Crystal record: PtS2O5 (C2/c)

PtS2O5 was derived from PdS2O5 (C2/c; itself a constructed crystal) by replacing Pd by Pt.

Method
r2SCAN+rVV10: meta-GGA DFT (VASP), gave the structure
HSE06: hybrid DFT (VASP), at the r2SCAN+rVV10 geometry

Computing times, on virtual CPUs of a shared Intel Xeon server
Method | k-points | One run
r2SCAN+rVV10 (VASP) | 6×6×5 | 3.5 min on 16 CPUs
TASK (VASP) | 6×6×5 | 6.3 min on 8 CPUs
r2SCAN (VASP) | 6×6×5 | 5.7 min on 12 CPUs
PBE0 (VASP) | 3×3×3 | 12 min on 16 CPUs
HSE06 (VASP) | 3×3×3 | 18 min on 16 CPUs
One run is the wall time to compute the 16-atom cell from scratch, at fixed geometry with those k-points, plus any analysis of its bands, orbitals and charges, which differs between methods. Semilocal runs correct the energies, forces and stresses of HSE06 (VASP) for a coarse k-mesh, and a single run's time leaves them out.

To within 0.02 Å, the relaxed crystal has the higher symmetry Cmcm. In a test of crystals so near a higher symmetry, about one in twenty had stopped over 1 meV per atom short of its minimum. Spin-orbit coupling is left out of the properties listed below, though the crystal holds Pt. The formation energy's elemental references include the S8 molecule. The HSE06 k-mesh is coarse, which can put its gap about 0.05 eV off.

Structure
The crystal is monoclinic (C2/c). Its primitive cell in extended XYZ format, in Å:
16
Lattice="0.0117 -5.7336 3.1485 0.0117 -5.7336 -3.1485 6.2083 0.014 0" pbc="T T T"
O 4.668 -5.723 0.173
O 1.564 -5.73 -0.173
O 5.913 -7.177 1.771
O 0.319 -4.276 -1.771
O 3.423 -4.269 1.771
O 2.809 -7.184 -1.771
O 3.429 -7.183 1.771
O 2.802 -4.27 -1.771
O 5.906 -4.263 1.771
O 0.325 -7.19 -1.771
S 4.671 -7.23 0.916
S 1.56 -4.224 -0.916
S 4.665 -4.217 0.916
S 1.567 -7.237 -0.916
Pt 3.104 0.007 0
Pt 0 0 0

Properties
Property | r2SCAN+rVV10 | HSE06
Band gap (eV) | 0.68 | 2.00
Formation energy (eV/atom) | −0.973 | n/a
Volume per atom (Å³) | 14.01 | n/a
Harmonic-mean electron mass (m_e) | 1.605 | 1.570

In r2SCAN+rVV10 the valence edge is mainly Pt d. In Quantum ESPRESSO, rev-vdW-DF2 gives a band gap of 0.46 eV (while in VASP it gives 0.36 eV). PBE0 typically makes a semiconductor's gap 0.5 eV too wide. The hybrid PBE0 in the program VASP disagrees on the band gap, giving 2.75 eV.